Relaxed structures: Fd-3m Ge(110) on P4/nmm LaOF(100)

1 cell of Ge(110) on 1 of LaOF(100), with [1-10] along [010]; the film is strained by +2.5% and +1.5% in the plane and −1.0% along its normal. The learned potential PET-MAD placed the film on the substrate, for up to three pairs of terminations. DFT then relaxed up to 6 Å on each side of the interface, with the rest of the substrate held and the rest of the film rigid, and the same atoms of each slab alone.

The interface (F9Ge22H2La9O9), relaxed in r2SCAN+rVV10:
51
Lattice="4.0587 0 0 0 5.7971 0 0 0 53.76" pbc="T T F"
O 0.004 0.122 7.279
La 2.029 1.296 7.368
F 0.006 2.889 7.351
La 4.058 4.572 9.207
O 2.028 0.053 9.276
F 2.03 2.913 9.298
F 0 2.899 11.331
O 0 5.788 11.325
La 2.028 1.248 11.364
O 2.029 0 13.367
F 2.029 2.899 13.367
La 0 4.543 13.367
O 0 0 15.396
La 2.029 1.254 15.396
F 0 2.899 15.396
O 2.029 0 17.425
F 2.029 2.899 17.425
La 0 4.543 17.425
F 0 2.902 19.433
La 2.029 1.268 19.453
O 4.058 5.788 19.485
F 2.029 2.988 21.328
O 2.029 0.048 21.549
La 4.057 4.534 21.518
F 4.058 2.535 22.885
La 2.028 1.321 23.466
O 4.057 0.039 23.767
Ge 2.027 3.811 25.345
Ge 4.057 5.163 25.546
Ge 4.056 1.075 27.363
Ge 2.027 2.497 27.409
Ge 4.055 5.386 29.349
Ge 2.026 3.956 29.379
Ge 4.055 1.06 31.346
Ge 2.026 2.491 31.346
Ge 2.026 3.958 33.326
Ge 4.056 5.39 33.326
Ge 4.055 1.06 35.306
Ge 2.026 2.491 35.306
Ge 2.026 3.958 37.286
Ge 4.056 5.39 37.285
Ge 4.055 1.06 39.265
Ge 2.026 2.491 39.265
Ge 2.029 3.956 41.244
Ge 4.058 5.39 41.243
Ge 0 1.064 43.219
Ge 2.031 2.486 43.22
Ge 2.03 3.989 45.146
Ge 0.001 5.361 45.147
H 0.004 0.419 46.429
H 2.033 3.129 46.425

The strained slab of Fd-3m Ge(110) alone (Ge22H2), relaxed in r2SCAN+rVV10:
24
Lattice="4.0587 0 0 0 5.7971 0 0 0 34.56" pbc="T T F"
Ge 2.015 3.768 6.657
Ge 4.045 4.98 7.408
Ge 4.046 1.099 8.88
Ge 2.017 2.522 8.851
Ge 2.017 3.94 10.866
Ge 4.047 5.377 10.873
Ge 4.048 1.056 12.861
Ge 2.019 2.487 12.861
Ge 2.018 3.954 14.84
Ge 4.048 5.386 14.84
Ge 4.048 1.056 16.82
Ge 2.019 2.487 16.82
Ge 2.018 3.954 18.8
Ge 4.048 5.386 18.8
Ge 4.048 1.056 20.78
Ge 2.019 2.487 20.78
Ge 2.022 3.952 22.759
Ge 4.051 5.386 22.757
Ge 4.051 1.06 24.734
Ge 2.024 2.482 24.734
Ge 2.023 3.984 26.661
Ge 4.052 5.356 26.661
H 4.056 0.415 27.944
H 2.026 3.125 27.94
